Relaxed crystal structures

AgI (P63mc), relaxed in r2SCAN+rVV10:
{"group": "P6_3mc", "cell": {"a": 4.443, "c": 14.874}, "sites": [["Ag", "2a", 0, 0, 0], ["Ag", "2b", "1/3", "2/3", 0.1028], ["I", "2a", 0, 0, 0.1923], ["I", "2b", "1/3", "2/3", 0.9102]]}

Ag2Pb2O3 (P-1), relaxed in r2SCAN+rVV10:
{"group": "P-1", "cell": {"a": 5.883, "b": 4.969, "c": 9.201, "alpha": 75.53, "beta": 81.8, "gamma": 92.11}, "sites": [["Ag", "2i", 0.2618, 0.0132, 0.4784], ["Ag", "1g", 0, 0.5, 0.5], ["Ag", "1h", 0.5, 0.5, 0.5], ["Pb", "2i", 0.955, 0.1453, 0.1643], ["Pb", "2i", 0.4473, 0.6915, 0.1557], ["O", "2i", 0.2517, 0.0086, -0.0022], ["O", "2i", 0.1527, 0.8256, 0.3119], ["O", "2i", 0.6482, 0.8576, 0.3256]]}

AgAuBr2 (C2/m), relaxed in r2SCAN+rVV10:
{"group": "C2/m", "cell": {"a": 12.478, "b": 3.875, "c": 4.48, "beta": 94.15}, "sites": [["Ag", "2a", 0, 0, 0], ["Au", "2d", 0.5, 0, 0.5], ["Br", "4i", 0.6566, 0, 0.2094]]}

AgAuI2 (C2/m), relaxed in r2SCAN+rVV10:
{"group": "C2/m", "cell": {"a": 14.078, "b": 4.09, "c": 4.45, "beta": 94.01}, "sites": [["Ag", "2a", 0, 0, 0], ["Au", "2d", 0.5, 0, 0.5], ["I", "4i", 0.6508, 0, 0.1988]]}

AgHgOBr (Pmma), relaxed in r2SCAN+rVV10:
{"group": "Pmma", "cell": {"a": 9.936, "b": 3.92, "c": 8.948}, "sites": [["Hg", "2a", 0, 0, 0], ["Hg", "2e", 0.25, 0, 0.2295], ["O", "4i", 0.0442, 0, 0.2237], ["Ag", "4j", -0.0416, 0.5, 0.3326], ["Br", "2f", 0.25, 0.5, 0.9218], ["Br", "2f", 0.25, 0.5, 0.4892]]}

AgHgOI (Pmma), relaxed in r2SCAN+rVV10:
{"group": "Pmma", "cell": {"a": 9.914, "b": 4.209, "c": 9.218}, "sites": [["Hg", "2a", 0, 0, 0], ["Hg", "2e", 0.25, 0, 0.2315], ["O", "4i", 0.0423, 0, 0.2203], ["Ag", "4j", -0.0264, 0.5, 0.3152], ["I", "2f", 0.25, 0.5, 0.929], ["I", "2f", 0.25, 0.5, 0.4938]]}

AgHgOBr (P21/c), relaxed in r2SCAN+rVV10:
{"group": "P2_1/c", "cell": {"a": 8.564, "b": 6.659, "c": 6.14, "beta": 76.38}, "sites": [["Hg", "4e", 0.0092, 0.1467, 0.2421], ["O", "4e", 0.1194, 0.4014, 0.309], ["Ag", "4e", 0.3819, 0.4809, 0.2106], ["Br", "4e", 0.3255, 0.9225, 0.2575]]}

AgHgOI (P21/c), relaxed in r2SCAN+rVV10:
{"group": "P2_1/c", "cell": {"a": 8.9, "b": 6.957, "c": 6.115, "beta": 80.47}, "sites": [["Hg", "4e", -0.0028, 0.1303, 0.2474], ["O", "4e", 0.1018, 0.378, 0.3195], ["Ag", "4e", 0.361, 0.3331, 0.1764], ["I", "4e", 0.3353, 0.9355, 0.2857]]}

AgHgOBr (P21/c), relaxed in r2SCAN+rVV10:
{"group": "P2_1/c", "cell": {"a": 8.203, "b": 6.705, "c": 6.601, "beta": 67.04}, "sites": [["Hg", "4e", -0.0025, 0.1123, 0.2439], ["O", "4e", 0.1171, 0.3577, 0.3056], ["Ag", "4e", 0.4058, 0.3058, 0.0596], ["Br", "4e", 0.3394, 0.8999, 0.2763]]}

AgHgSI (Pmma), relaxed in r2SCAN+rVV10:
{"group": "Pmma", "cell": {"a": 9.769, "b": 4.659, "c": 10.084}, "sites": [["Hg", "2a", 0, 0, 0], ["Hg", "2e", 0.25, 0, 0.2643], ["S", "4i", 0.006, 0, 0.2383], ["Ag", "4j", -0.0842, 0.5, 0.2859], ["I", "2f", 0.25, 0.5, 0.9782], ["I", "2f", 0.25, 0.5, 0.4851]]}
